Relaxed structures from a DFT study of an O vacancy in amorphous In-Zn oxide (In:Zn = 1:2)

They can include metastable forms and reference structures, such as a clean host or a free molecule. Learned potentials proposed many of the starting structures, and made any amorphous part.

A periodic cell (In24O83Zn48, charge +2), relaxed in r2SCAN:
155
Lattice="12.6061 0 0 0 12.6061 0 0 0 12.6061" pbc="T T T"
O 4.982 4.498 0.004
Zn 2.368 7.363 0.088
Zn 4.896 8.301 0.146
Zn 4.226 12.514 0.237
Zn 1.261 11.911 0.399
In 8.087 9.915 0.533
O 10.295 10.156 0.519
O 9.33 5.07 0.655
Zn 11.897 6.692 0.741
Zn 8.493 3.37 0.781
In 11.814 1.531 0.93
O 12.426 4.782 0.884
O 4.233 1.775 1.082
Zn 2.511 2.685 1.173
O 6.078 9.411 1.162
Zn 8.688 0.594 1.494
In 8.608 6.834 1.519
O 3.938 7.019 1.484
O 1.009 7.218 1.474
O 1.187 1.236 1.619
O 7.433 2.132 1.765
O 0.75 10.647 1.755
O 10.419 2.799 1.948
O 7.825 11.505 1.949
In 4.921 5.159 1.966
Zn 11.397 10.954 2.028
O 10.62 0.162 2.111
Zn 1.323 5.287 2.116
O 4.097 11.886 2.111
O 6.708 6.377 2.246
Zn 5.859 11.124 2.254
O 2.862 4.233 2.362
O 10.623 6.776 2.35
Zn 1.056 8.87 2.392
In 10.951 4.667 2.59
O 8.374 8.667 2.577
Zn 2.447 11.226 2.797
Zn 4.409 1.135 2.89
In 6.374 8.293 3.116
Zn 3.412 7.525 3.275
Zn 8.802 10.422 3.36
O 2.796 9.41 3.523
Zn 1.284 1.16 3.577
Zn 10.618 1.535 3.551
O 5.276 3.883 3.575
O 10.777 10.028 3.636
O 0.135 4.915 3.674
Zn 11.007 8.075 3.748
In 6.888 2.474 3.792
O 6.03 10.244 3.983
O 0.357 8.257 4.146
O 3.037 1.794 4.188
O 5.672 0.823 4.335
O 8.919 1.73 4.423
O 1.345 11.814 4.362
O 12.296 1.804 4.484
O 2.724 6.147 4.526
In 3.305 3.963 4.588
O 4.959 7.774 4.584
Zn 0.799 6.473 4.731
O 10.283 4.484 4.879
Zn 4.346 9.698 4.978
In 1.364 9.819 5.19
O 8.726 10.845 5.224
Zn 6.263 11.717 5.262
Zn 9.116 0.169 5.498
In 12.342 3.735 5.473
O 7.216 3.377 5.672
O 10.57 7.894 5.715
Zn 0.111 0.09 5.778
Zn 9.189 3.185 5.832
In 10.602 10.116 5.81
In 3.729 0.734 5.888
Zn 9.693 6.1 5.851
O 1.762 3.603 6.104
O 4.378 11.366 6.061
In 3.786 6.889 6.24
O 10.872 -0.001 6.341
O 2.829 8.876 6.34
O 4.347 4.699 6.414
O 0.155 5.788 6.435
In 6.394 5.11 6.537
O 7.438 0.012 6.571
O 7.923 6.507 6.572
O 12.523 10.335 6.608
O 1.792 0.507 6.807
O 6.486 9.926 7.243
Zn 8.106 10.882 7.206
In 6.935 1.841 7.323
Zn 11.656 7.167 7.252
Zn 6.973 8.128 7.321
O 4.803 1.706 7.402
O 11.95 2.8 7.459
O 5.469 6.929 7.565
Zn 1.266 2.189 7.708
O 9.061 2.482 7.67
O 10.308 5.789 7.81
Zn 10.623 1.224 7.873
In 1.494 5.035 7.864
O 9.879 10.297 7.867
Zn 4.767 10.485 7.871
O 2.684 6.715 8.124
Zn 2.053 8.676 8.176
O 6.544 3.849 8.271
In 4.438 3.546 8.483
Zn 2.217 12.157 8.453
Zn 11.078 4.171 8.581
Zn 8.715 6.421 8.571
O 0.082 8.06 8.647
In 12.003 10.1 8.67
O 2.394 3.443 8.826
O 8.079 8.203 9.076
O 3.873 9.092 9.088
O 1.428 10.482 9.144
O 4.068 11.796 9.174
In 4.453 7.131 9.417
O 1.43 1.03 9.457
O 7.154 1.247 9.465
O 0.037 4.983 9.53
Zn 9.018 9.792 9.56
O 10.792 0.485 9.726
In 7.988 3.314 9.662
Zn 5.218 0.618 9.751
O 4.582 5.131 9.956
O 9.972 3.772 10.209
Zn 0.199 6.856 10.169
O 8.013 5.671 10.282
O 4.523 2.329 10.376
O 10.883 9.881 10.408
Zn 12.588 0.792 10.548
Zn 2.611 2.116 10.46
In 3.083 10.39 10.59
Zn 7.475 7.623 10.803
Zn 10.225 2.008 10.924
Zn 7.608 0.115 11.032
O 8.305 10.862 11.111
Zn 6.204 5.242 11.221
O 5.652 7.291 11.231
O 1.75 6.115 11.345
Zn 3.358 4.821 11.435
Zn 9.702 5.422 11.354
In 0.393 4.294 11.519
O 11.247 6.843 11.515
In 10.354 11.642 11.515
O 12.011 2.445 11.653
O 7.358 3.401 11.687
O 5.833 0.294 11.814
O 2.702 12.034 11.818
O 2.2 3.318 11.94
Zn 10.537 8.62 11.879
O 9.202 0.811 12.121
O 3.193 8.959 12.065
O 12.181 12.416 12.195
In 5.623 2.415 12.278
O 8.633 8.004 12.311

A periodic cell (In24O83Zn48, charge +2), relaxed in HSE06:
155
Lattice="12.6061 0 0 0 12.6061 0 0 0 12.6061" pbc="T T T"
Zn 2.361 7.383 0.097
Zn 4.899 8.295 0.134
Zn 4.206 12.516 0.234
Zn 1.233 11.851 0.354
In 8.095 9.917 0.535
O 10.291 10.166 0.512
O 9.298 5.067 0.654
Zn 8.423 3.396 0.768
Zn 11.899 6.685 0.751
In 11.837 1.532 0.946
O 12.436 4.79 0.891
O 4.236 1.78 1.063
Zn 2.516 2.695 1.167
O 6.09 9.401 1.154
Zn 8.706 0.591 1.513
In 8.604 6.831 1.52
O 3.945 7.013 1.487
O 1.007 7.232 1.481
O 1.192 1.261 1.636
O 7.483 2.139 1.812
O 0.749 10.646 1.758
O 7.836 11.492 1.942
O 10.487 2.81 1.977
In 4.924 5.156 1.957
Zn 11.389 10.959 2.036
O 10.639 0.176 2.12
Zn 1.326 5.298 2.131
O 4.103 11.89 2.107
O 6.707 6.377 2.235
Zn 5.863 11.109 2.25
O 2.867 4.24 2.366
O 10.61 6.755 2.355
Zn 1.05 8.874 2.413
In 10.971 4.67 2.606
O 8.367 8.648 2.584
Zn 2.448 11.226 2.799
Zn 4.411 1.143 2.879
In 6.374 8.287 3.101
Zn 3.42 7.53 3.276
Zn 8.795 10.4 3.367
O 2.793 9.412 3.525
Zn 1.294 1.18 3.585
Zn 10.632 1.558 3.56
O 5.282 3.88 3.554
O 10.776 10.011 3.635
O 0.137 4.929 3.687
In 6.9 2.479 3.803
Zn 11.012 8.062 3.755
O 6.046 10.237 3.978
O 3.056 1.796 4.202
O 0.361 8.257 4.164
O 5.693 0.833 4.301
O 8.936 1.723 4.44
O 1.348 11.808 4.372
O 12.313 1.815 4.506
O 2.74 6.15 4.529
In 3.322 3.968 4.583
O 4.969 7.78 4.571
Zn 0.818 6.474 4.753
O 10.299 4.479 4.901
Zn 4.355 9.702 4.965
In 1.365 9.822 5.193
O 8.756 10.846 5.226
Zn 6.254 11.744 5.237
Zn 9.141 0.168 5.521
In 12.353 3.745 5.48
O 7.218 3.376 5.673
O 10.568 7.881 5.716
Zn 0.115 0.107 5.773
Zn 9.19 3.175 5.833
In 10.604 10.087 5.809
In 3.722 0.734 5.894
Zn 9.694 6.091 5.874
O 4.384 11.378 6.044
O 1.77 3.627 6.086
In 3.799 6.893 6.229
O 2.828 8.875 6.327
O 10.891 0.007 6.368
O 4.367 4.704 6.397
In 6.401 5.097 6.546
O 0.161 5.787 6.45
O 7.439 0.015 6.556
O 7.918 6.483 6.591
O 12.513 10.29 6.608
O 1.802 0.512 6.812
Zn 8.101 10.875 7.174
In 6.939 1.831 7.318
Zn 11.658 7.161 7.261
Zn 6.973 8.119 7.347
O 6.49 9.916 7.267
O 4.814 1.721 7.368
O 11.953 2.821 7.46
O 5.464 6.925 7.557
Zn 1.261 2.194 7.696
O 9.047 2.476 7.676
O 10.312 5.797 7.834
Zn 10.622 1.234 7.887
In 1.497 5.038 7.862
O 9.881 10.284 7.857
Zn 4.768 10.485 7.862
O 2.69 6.704 8.099
Zn 2.05 8.666 8.162
O 6.544 3.842 8.273
In 4.442 3.545 8.46
Zn 2.198 12.165 8.473
Zn 11.084 4.18 8.602
Zn 8.707 6.413 8.583
O 0.084 8.053 8.66
In 12.002 10.079 8.664
O 2.405 3.448 8.788
O 8.09 8.201 9.09
O 3.86 9.078 9.079
O 1.414 10.48 9.143
O 4.058 11.784 9.165
In 4.45 7.126 9.394
O 1.411 1.043 9.459
O 7.148 1.238 9.456
O 0.054 4.97 9.551
Zn 9.019 9.802 9.553
O 10.78 0.502 9.744
Zn 5.214 0.603 9.747
In 7.978 3.289 9.656
O 4.564 5.132 9.934
O 9.944 3.76 10.213
Zn 0.185 6.846 10.185
O 4.505 2.324 10.335
O 8.002 5.669 10.291
Zn 2.591 2.155 10.427
O 10.886 9.905 10.401
Zn 12.568 0.813 10.553
In 3.078 10.371 10.569
Zn 7.475 7.621 10.81
Zn 7.597 0.118 11.049
Zn 10.225 2.01 10.955
O 8.306 10.862 11.117
Zn 6.183 5.244 11.194
O 5.642 7.292 11.201
Zn 3.348 4.846 11.428
Zn 9.685 5.414 11.362
O 1.744 6.121 11.365
In 0.398 4.296 11.54
O 11.238 6.853 11.531
In 10.347 11.651 11.519
O 12.007 2.458 11.679
O 7.318 3.38 11.666
O 5.808 0.308 11.793
O 2.7 11.983 11.817
O 2.201 3.327 11.929
Zn 10.522 8.634 11.86
O 3.201 8.955 12.044
O 9.193 0.803 12.13
In 5.565 2.424 12.218
O 12.168 12.427 12.197
O 8.626 8.009 12.324
O 4.972 4.504 12.601

A periodic cell (In24O83Zn48), relaxed in r2SCAN:
155
Lattice="12.6061 0 0 0 12.6061 0 0 0 12.6061" pbc="T T T"
O 4.782 4.528 0.029
Zn 4.929 8.238 0.23
O 12.595 8.409 0.284
Zn 4.271 12.472 0.294
In 8.089 10.006 0.385
O 10.25 10.293 0.492
Zn 1.263 11.861 0.495
O 9.566 5.029 0.564
Zn 11.778 6.685 0.564
O 12.536 4.937 0.835
In 11.898 1.507 0.921
Zn 8.077 3.809 0.874
O 4.246 1.759 1.114
Zn 2.529 2.683 1.146
O 6.134 9.509 1.088
Zn 8.783 0.646 1.491
In 8.633 6.78 1.483
O 1.261 1.211 1.657
O 7.614 2.187 1.782
O 7.155 5.355 1.806
O 1.867 7.132 1.763
O 7.91 11.49 1.939
In 5.063 5.027 2.029
O 4.819 7.166 2.043
O 0.786 10.711 1.969
Zn 11.354 10.942 2.026
O 10.679 0.168 2.118
O 10.777 2.755 2.136
Zn 1.424 5.263 2.095
Zn 0.737 8.752 2.085
O 4.143 11.878 2.158
O 10.652 6.785 2.312
Zn 5.959 11.213 2.281
O 2.936 4.159 2.42
In 11.003 4.703 2.456
O 8.215 8.352 2.836
Zn 2.548 11.11 2.856
Zn 4.449 1.125 2.95
Zn 3.196 7.524 3.115
In 6.188 8.33 3.161
Zn 8.688 10.248 3.349
Zn 1.357 1.099 3.603
Zn 10.744 1.474 3.631
O 0.167 4.938 3.631
O 10.69 9.964 3.585
O 5.325 3.816 3.689
Zn 11 8.029 3.735
O 3.024 9.399 3.682
In 7.023 2.465 3.772
O 0.386 8.25 4.005
O 6.053 10.273 3.985
O 5.935 0.721 4.095
O 3.112 1.729 4.31
O 9.026 1.701 4.476
O 2.83 6.167 4.546
O 12.418 1.708 4.609
In 3.349 3.917 4.619
O 1.602 11.853 4.563
Zn 0.874 6.478 4.674
O 10.28 4.475 4.898
O 5.357 7.836 5.081
In 1.408 9.748 5.122
Zn 4.418 9.672 5.105
O 8.689 10.787 5.215
Zn 6.25 11.776 5.258
In 12.309 3.766 5.383
Zn 9.076 0.11 5.51
O 7.241 3.314 5.703
O 10.564 7.883 5.672
Zn 9.649 6.093 5.805
In 10.584 10.097 5.77
Zn 9.222 3.154 5.874
Zn 0.119 12.57 5.867
In 3.481 0.581 6.046
O 1.726 3.621 6.067
O 4.426 11.37 6.124
In 3.796 6.866 6.291
O 0.182 5.826 6.384
O 2.795 8.835 6.388
O 10.845 12.557 6.357
O 4.303 4.632 6.467
O 7.858 6.478 6.469
O 12.537 10.348 6.512
In 6.364 5.028 6.559
O 7.439 12.553 6.637
Zn 6.673 8.07 6.743
O 1.649 0.47 7.132
Zn 11.634 7.162 7.198
Zn 8.069 10.74 7.197
In 6.897 1.791 7.338
O 6.425 9.849 7.276
O 4.738 1.654 7.37
O 11.872 2.84 7.379
Zn 1.165 2.282 7.504
O 9.035 2.439 7.697
O 5.478 6.809 7.654
O 10.236 5.844 7.777
O 9.897 10.24 7.829
Zn 10.619 1.216 7.859
In 1.466 5.046 7.862
Zn 4.74 10.498 7.934
O 2.682 6.682 8.162
Zn 2.034 8.654 8.194
O 6.458 3.769 8.276
In 4.347 3.484 8.491
Zn 10.978 4.196 8.513
Zn 8.612 6.567 8.473
O 0.075 8.099 8.564
In 12.014 10.15 8.616
O 2.258 3.313 8.787
Zn 2.034 12.437 8.995
O 3.847 9.063 9.098
O 8.048 8.243 9.163
O 1.392 10.551 9.229
O 3.985 11.8 9.235
O 12.586 4.954 9.432
O 7.092 1.278 9.498
In 4.486 7.114 9.465
Zn 9.072 9.744 9.576
O 11.015 0.522 9.695
In 7.93 3.36 9.676
Zn 5.194 0.579 9.775
O 4.489 5.086 9.965
O 9.935 3.718 10.149
Zn 0.007 6.852 10.057
O 7.975 5.63 10.188
O 4.329 2.244 10.337
Zn 2.391 2.015 10.414
O 10.922 9.935 10.374
Zn 0.225 0.871 10.499
In 3.083 10.307 10.63
Zn 10.286 2.006 10.901
Zn 7.554 7.572 10.865
O 8.334 10.936 11.032
Zn 7.619 0.171 11.056
Zn 9.68 5.409 11.234
O 1.636 6.13 11.24
Zn 6.113 5.244 11.263
O 11.087 6.772 11.277
O 5.694 7.234 11.285
Zn 3.233 4.899 11.447
In 0.352 4.329 11.457
In 10.436 11.7 11.457
O 12.043 2.461 11.643
O 7.156 3.498 11.665
O 5.818 0.328 11.808
O 2.15 3.308 11.906
Zn 10.845 8.734 11.953
O 3.272 8.779 12.015
O 2.75 11.853 11.956
O 9.255 0.813 12.072
In 5.438 2.45 12.175
O 12.287 12.449 12.151
O 8.678 8.047 12.384
Zn 1.824 7.634 12.451

A periodic cell (In24O83Zn48), relaxed in HSE06:
155
Lattice="12.6061 0 0 0 12.6061 0 0 0 12.6061" pbc="T T T"
O 4.777 4.531 0.033
Zn 4.93 8.25 0.218
O 12.599 8.399 0.289
Zn 4.246 12.484 0.286
In 8.096 10.01 0.378
Zn 1.241 11.81 0.446
O 10.25 10.305 0.479
O 9.561 5.032 0.576
Zn 11.76 6.686 0.555
O 12.548 4.953 0.832
In 11.922 1.506 0.936
Zn 8.059 3.814 0.879
O 4.251 1.766 1.102
Zn 2.535 2.691 1.147
O 6.147 9.504 1.081
Zn 8.79 0.639 1.502
In 8.629 6.779 1.493
O 1.266 1.236 1.676
O 7.65 2.197 1.82
O 7.145 5.37 1.79
O 1.88 7.141 1.768
O 0.786 10.705 1.945
O 7.919 11.471 1.935
In 5.068 5.028 2.025
Zn 11.344 10.951 2.035
O 10.693 0.183 2.121
O 10.815 2.769 2.134
Zn 1.426 5.28 2.113
O 4.827 7.163 2.051
Zn 0.745 8.749 2.091
O 4.141 11.877 2.145
O 10.642 6.775 2.314
Zn 5.956 11.193 2.273
O 2.937 4.167 2.428
In 11.023 4.709 2.434
Zn 4.443 1.12 2.943
O 8.2 8.322 2.864
Zn 2.538 11.111 2.853
Zn 3.204 7.526 3.122
In 6.183 8.327 3.156
Zn 8.68 10.225 3.358
Zn 1.356 1.117 3.618
Zn 10.743 1.504 3.628
O 0.154 4.951 3.636
O 10.687 9.953 3.585
O 5.325 3.809 3.669
Zn 11.005 8.021 3.738
O 3.013 9.405 3.684
In 7.022 2.454 3.784
O 0.388 8.248 4.011
O 6.057 10.264 3.98
O 5.934 0.722 4.081
O 3.123 1.721 4.327
O 9.029 1.685 4.485
O 1.552 11.83 4.542
O 12.416 1.729 4.617
In 3.36 3.918 4.612
O 2.833 6.166 4.551
Zn 0.88 6.475 4.69
O 10.288 4.467 4.928
O 5.344 7.837 5.067
In 1.4 9.744 5.121
Zn 4.41 9.678 5.094
O 8.712 10.785 5.219
Zn 6.246 11.785 5.248
In 12.309 3.778 5.386
Zn 9.101 0.106 5.538
O 7.234 3.302 5.704
O 10.563 7.869 5.673
Zn 9.645 6.084 5.826
In 10.583 10.068 5.772
Zn 9.218 3.141 5.87
Zn 0.121 12.577 5.852
O 1.728 3.641 6.047
In 3.517 0.602 6.061
O 4.423 11.379 6.115
In 3.796 6.861 6.283
O 4.322 4.625 6.45
O 0.184 5.824 6.399
O 2.783 8.824 6.375
O 10.865 12.561 6.383
O 7.847 6.456 6.479
O 12.524 10.308 6.512
In 6.369 5.01 6.56
O 7.438 12.554 6.631
Zn 6.654 8.057 6.713
O 1.677 0.481 7.108
Zn 11.63 7.153 7.208
Zn 8.067 10.733 7.175
O 6.429 9.832 7.275
O 4.765 1.662 7.373
In 6.919 1.787 7.35
O 11.884 2.858 7.384
Zn 1.175 2.291 7.477
O 5.466 6.8 7.638
O 9.032 2.435 7.698
O 10.231 5.851 7.8
O 9.902 10.226 7.824
Zn 10.626 1.228 7.871
In 1.46 5.044 7.863
Zn 4.749 10.487 7.929
O 2.688 6.663 8.143
Zn 2.033 8.632 8.182
O 6.467 3.771 8.278
In 4.36 3.49 8.482
Zn 10.979 4.201 8.529
Zn 8.597 6.568 8.488
O 0.074 8.088 8.577
In 12.017 10.129 8.608
O 2.279 3.325 8.754
Zn 2.041 12.417 8.962
O 3.836 9.045 9.095
O 8.066 8.244 9.192
O 1.383 10.546 9.224
O 3.995 11.784 9.23
In 4.494 7.109 9.443
O 7.095 1.285 9.498
O 12.599 4.941 9.451
Zn 9.084 9.752 9.579
O 10.997 0.54 9.713
In 7.916 3.36 9.69
Zn 5.188 0.582 9.776
O 4.487 5.091 9.954
Zn 12.605 6.838 10.071
O 9.911 3.715 10.154
O 7.96 5.627 10.206
O 4.332 2.255 10.319
Zn 2.391 2.041 10.389
O 10.935 9.968 10.368
Zn 0.205 0.878 10.5
In 3.08 10.299 10.61
Zn 10.291 2.017 10.929
Zn 7.548 7.576 10.881
O 8.332 10.941 11.039
Zn 7.609 0.178 11.066
Zn 9.669 5.408 11.246
Zn 6.102 5.249 11.262
O 1.633 6.133 11.251
O 11.067 6.789 11.279
O 5.677 7.241 11.264
Zn 3.234 4.907 11.438
In 0.366 4.326 11.473
In 10.426 11.717 11.458
O 12.043 2.476 11.671
O 7.136 3.487 11.669
O 5.8 0.342 11.798
O 2.155 3.314 11.9
Zn 10.88 8.766 11.944
O 2.744 11.832 11.937
O 3.268 8.8 12.014
O 9.245 0.81 12.077
In 5.413 2.457 12.154
O 12.271 12.46 12.155
O 8.65 8.047 12.414
Zn 1.833 7.639 12.457

A periodic cell (In24O83Zn48), relaxed in r2SCAN:
155
Lattice="12.6061 0 0 0 12.6061 0 0 0 12.6061" pbc="T T T"
O 4.788 4.529 0.032
Zn 4.887 8.233 0.224
O 12.539 8.37 0.311
Zn 4.204 12.494 0.253
In 8.084 9.954 0.41
O 10.218 10.315 0.527
Zn 1.223 11.905 0.453
O 9.579 4.905 0.572
Zn 11.75 6.636 0.636
O 12.559 4.891 0.84
Zn 8.011 3.8 0.892
In 11.882 1.632 1.017
O 4.233 1.767 1.105
O 6.124 9.478 1.076
Zn 2.531 2.724 1.171
Zn 8.679 0.616 1.492
In 8.697 6.709 1.521
O 1.257 1.241 1.637
O 7.547 2.182 1.83
O 7.141 5.369 1.791
O 1.856 7.156 1.752
O 0.742 10.719 1.885
O 7.865 11.47 1.947
In 5.045 5.046 2.031
O 4.801 7.178 2.04
Zn 11.331 11.028 2.034
O 10.607 0.312 2.141
Zn 1.415 5.296 2.115
Zn 0.695 8.766 2.084
O 4.114 11.871 2.117
Zn 5.899 11.144 2.219
O 2.951 4.205 2.412
In 11.053 4.375 2.382
O 10.667 6.6 2.367
O 8.228 8.341 2.805
Zn 2.491 11.106 2.805
Zn 4.432 1.103 2.916
Zn 3.177 7.545 3.11
In 6.201 8.31 3.148
Zn 8.698 10.231 3.339
Zn 10.716 1.72 3.545
O 10.704 9.929 3.541
Zn 1.341 1.095 3.593
O 0.182 4.876 3.633
O 5.323 3.882 3.724
Zn 10.993 7.964 3.697
O 3.016 9.422 3.661
In 6.952 2.471 3.819
O 0.376 8.241 3.993
O 6.062 10.28 3.956
O 3.081 1.77 4.228
O 5.748 0.806 4.308
O 9.02 1.724 4.426
O 1.451 11.803 4.422
O 12.377 1.747 4.541
O 2.816 6.192 4.546
In 3.314 3.956 4.615
Zn 0.841 6.455 4.648
O 10.326 4.419 5.003
O 5.367 7.854 5.061
In 1.398 9.746 5.109
Zn 4.408 9.696 5.079
O 8.745 10.808 5.189
Zn 6.297 11.731 5.263
In 12.356 3.742 5.442
Zn 9.162 0.131 5.47
O 7.256 3.313 5.714
O 10.57 7.855 5.65
In 10.616 10.052 5.74
Zn 0.131 0.023 5.798
Zn 9.675 6.056 5.813
In 3.699 0.698 5.933
Zn 9.231 3.138 5.904
O 1.76 3.606 6.106
O 4.444 11.381 6.119
In 3.807 6.89 6.278
O 0.188 5.824 6.382
O 7.884 6.488 6.448
O 2.812 8.86 6.374
O 10.889 12.57 6.378
O 4.33 4.659 6.45
In 6.386 5.05 6.516
O 12.54 10.299 6.525
O 7.5 12.574 6.589
Zn 6.709 8.081 6.704
O 1.782 0.495 6.868
Zn 11.625 7.139 7.198
O 6.495 9.87 7.212
Zn 8.135 10.78 7.179
In 6.945 1.791 7.348
O 4.802 1.667 7.433
O 11.921 2.787 7.439
O 5.504 6.836 7.627
Zn 1.214 2.188 7.709
O 9.047 2.429 7.71
In 1.49 5.058 7.84
O 10.233 5.827 7.806
O 9.915 10.203 7.822
Zn 10.622 1.204 7.894
Zn 4.814 10.462 7.911
O 2.706 6.707 8.152
Zn 2.053 8.644 8.189
O 6.504 3.816 8.256
In 4.407 3.562 8.473
Zn 10.995 4.167 8.514
Zn 8.612 6.562 8.487
Zn 2.194 12.148 8.516
O 0.054 8.059 8.57
In 12.001 10.092 8.618
O 2.36 3.439 8.8
O 3.9 9.077 9.106
O 8.04 8.229 9.187
O 1.427 10.445 9.154
O 4.056 11.766 9.197
O 12.6 4.941 9.426
In 4.535 7.138 9.448
O 1.386 1.028 9.494
O 7.107 1.277 9.495
Zn 9.072 9.73 9.573
Zn 5.182 0.622 9.707
In 7.923 3.371 9.681
O 10.789 0.513 9.765
O 4.524 5.131 9.985
O 9.928 3.708 10.147
Zn 12.596 6.837 10.065
O 7.973 5.631 10.221
O 4.442 2.311 10.328
Zn 2.53 2.199 10.443
O 10.917 9.933 10.4
Zn 12.557 0.856 10.617
In 3.095 10.347 10.613
Zn 7.579 7.563 10.905
Zn 7.561 0.125 11.038
Zn 10.155 2.027 10.999
O 8.292 10.892 11.046
O 1.639 6.157 11.248
Zn 6.12 5.258 11.284
Zn 9.684 5.374 11.25
O 11.103 6.705 11.32
O 5.704 7.262 11.302
In 0.34 4.351 11.447
Zn 3.241 4.961 11.459
In 10.347 11.694 11.486
O 11.946 2.516 11.713
O 7.169 3.491 11.678
O 5.775 0.314 11.797
O 2.14 3.36 11.942
O 2.676 11.945 11.871
Zn 10.825 8.713 11.979
O 3.232 8.859 12.05
O 9.14 0.801 12.12
In 5.465 2.442 12.193
O 12.159 12.496 12.27
Zn 1.792 7.674 12.445
O 8.734 8.005 12.418

A periodic cell (In24O83Zn48), relaxed in HSE06:
155
Lattice="12.6061 0 0 0 12.6061 0 0 0 12.6061" pbc="T T T"
O 4.786 4.532 0.031
Zn 4.895 8.245 0.211
Zn 4.189 12.499 0.248
O 12.54 8.363 0.321
In 8.093 9.966 0.401
Zn 1.204 11.848 0.409
O 10.223 10.329 0.514
O 9.574 4.913 0.574
Zn 11.728 6.635 0.626
O 12.568 4.904 0.836
Zn 8.001 3.806 0.886
In 11.909 1.62 1.018
O 4.238 1.773 1.088
O 6.141 9.477 1.069
Zn 2.541 2.735 1.167
Zn 8.694 0.612 1.506
In 8.691 6.708 1.529
O 1.262 1.268 1.653
O 7.134 5.38 1.771
O 1.866 7.163 1.761
O 7.599 2.197 1.862
O 0.747 10.718 1.881
O 7.882 11.454 1.944
In 5.053 5.047 2.025
O 4.811 7.176 2.047
Zn 11.325 11.031 2.044
O 10.635 0.332 2.14
Zn 1.415 5.309 2.131
Zn 0.702 8.764 2.092
O 4.119 11.873 2.109
Zn 5.906 11.133 2.221
O 2.953 4.213 2.417
In 11.069 4.377 2.357
O 10.654 6.595 2.362
O 8.213 8.307 2.84
Zn 2.492 11.111 2.811
Zn 4.43 1.106 2.908
Zn 3.186 7.546 3.116
In 6.196 8.308 3.146
Zn 8.69 10.204 3.35
Zn 10.714 1.747 3.546
O 10.7 9.916 3.541
Zn 1.344 1.115 3.605
O 0.168 4.893 3.635
O 5.323 3.866 3.695
Zn 10.995 7.951 3.7
O 3.007 9.427 3.665
In 6.964 2.47 3.822
O 0.378 8.24 4.002
O 6.068 10.269 3.955
O 3.099 1.762 4.246
O 5.783 0.799 4.252
O 9.027 1.711 4.443
O 1.435 11.796 4.426
O 12.379 1.763 4.547
In 3.329 3.956 4.61
O 2.823 6.191 4.551
Zn 0.849 6.453 4.664
O 10.333 4.412 5.046
O 5.355 7.854 5.051
In 1.391 9.746 5.107
Zn 4.404 9.7 5.072
O 8.769 10.801 5.194
Zn 6.286 11.754 5.246
In 12.356 3.753 5.44
Zn 9.183 0.124 5.496
O 7.247 3.304 5.713
O 10.568 7.84 5.651
In 10.612 10.017 5.74
Zn 0.127 0.038 5.79
Zn 9.67 6.048 5.841
Zn 9.223 3.123 5.905
In 3.686 0.697 5.95
O 1.76 3.626 6.082
O 4.444 11.392 6.108
In 3.807 6.887 6.272
O 4.347 4.656 6.433
O 0.192 5.824 6.396
O 2.801 8.853 6.362
O 10.904 12.58 6.407
In 6.389 5.034 6.523
O 7.872 6.468 6.464
O 12.524 10.26 6.52
O 7.497 12.572 6.583
Zn 6.687 8.068 6.682
O 1.785 0.496 6.875
Zn 11.625 7.133 7.207
O 6.496 9.851 7.225
Zn 8.129 10.769 7.156
O 4.813 1.678 7.405
In 6.951 1.781 7.351
O 11.926 2.807 7.443
O 5.49 6.826 7.616
Zn 1.208 2.193 7.697
O 9.032 2.425 7.717
In 1.488 5.055 7.835
O 10.232 5.842 7.833
O 9.92 10.192 7.816
Zn 10.62 1.221 7.907
Zn 4.819 10.459 7.909
O 2.708 6.692 8.132
Zn 2.05 8.632 8.176
O 6.505 3.811 8.258
In 4.415 3.56 8.456
Zn 10.998 4.18 8.53
Zn 8.597 6.564 8.502
Zn 2.182 12.155 8.537
O 0.056 8.053 8.582
In 12.002 10.073 8.609
O 2.375 3.442 8.763
O 3.888 9.06 9.1
O 8.061 8.232 9.219
O 1.417 10.444 9.151
O 4.054 11.755 9.193
O 0.012 4.928 9.445
In 4.537 7.132 9.429
O 1.378 1.042 9.498
O 7.103 1.276 9.49
Zn 9.085 9.74 9.576
Zn 5.181 0.612 9.72
In 7.911 3.364 9.682
O 10.778 0.534 9.783
O 4.515 5.132 9.969
O 9.903 3.706 10.149
Zn 12.59 6.824 10.076
O 7.955 5.626 10.232
O 4.438 2.313 10.304
Zn 2.528 2.227 10.415
O 10.932 9.964 10.394
Zn 12.541 0.879 10.611
In 3.092 10.328 10.594
Zn 7.572 7.565 10.921
Zn 7.56 0.137 11.05
Zn 10.157 2.04 11.024
O 8.298 10.902 11.053
Zn 6.11 5.259 11.271
Zn 9.671 5.376 11.256
O 1.635 6.16 11.259
O 11.085 6.724 11.317
O 5.689 7.265 11.281
In 0.352 4.353 11.461
Zn 3.243 4.97 11.45
In 10.346 11.709 11.485
O 11.945 2.53 11.736
O 7.152 3.473 11.672
O 5.762 0.328 11.786
O 2.144 3.365 11.929
O 2.68 11.904 11.865
Zn 10.85 8.741 11.972
O 3.233 8.861 12.039
O 9.14 0.799 12.128
In 5.439 2.45 12.165
O 12.16 12.503 12.26
O 8.713 8.012 12.445
Zn 1.797 7.676 12.456
